Relaxed surfaces of TiNbN2 (P4/mmm)

Miller indices refer to the conventional cell with roughly a = 3.1 Å, c = 4.4 Å. A slab's termination, or an adsorbate's site, needn't be the most stable one. Unless it was free, the lattice is the bulk crystal's, which may come from another functional.

A (110) slab with N added as an adsorbate (N17Nb8Ti8), relaxed in RPBE with the first 16 atoms held:
33
Lattice="4.358 4.3717 0 -4.358 4.3717 0 0 0 21.3375" pbc="T T F"
N -2.179 4.372 6.011
N 2.179 4.372 6.011
N 0 2.186 6.089
N 0 6.558 6.089
Ti 0 0 6.294
Nb -2.179 2.186 6.267
Nb 2.179 2.186 6.267
Ti 0 4.372 6.294
N 0 0 8.326
N -2.179 2.186 8.326
Ti 0 2.186 8.326
N 2.179 2.186 8.326
Nb -2.179 4.372 8.326
N 0 4.372 8.326
Nb 2.179 4.372 8.326
Ti 0 6.558 8.326
N 0 2.186 10.534
Ti -4.286 4.372 10.498
N -2.179 4.372 10.516
Ti -0.073 4.372 10.498
N 2.179 4.372 10.515
N 0 6.558 10.534
Nb 2.179 2.19 10.641
Nb 2.179 6.554 10.641
Ti 0 2.186 12.592
Nb 2.179 4.372 12.588
Ti 0 6.558 12.592
N 0.026 4.372 12.72
N 4.332 4.372 12.72
N -2.179 2.209 12.783
N -2.179 6.534 12.783
Nb -2.179 4.372 13.403
N -2.179 4.372 15.099
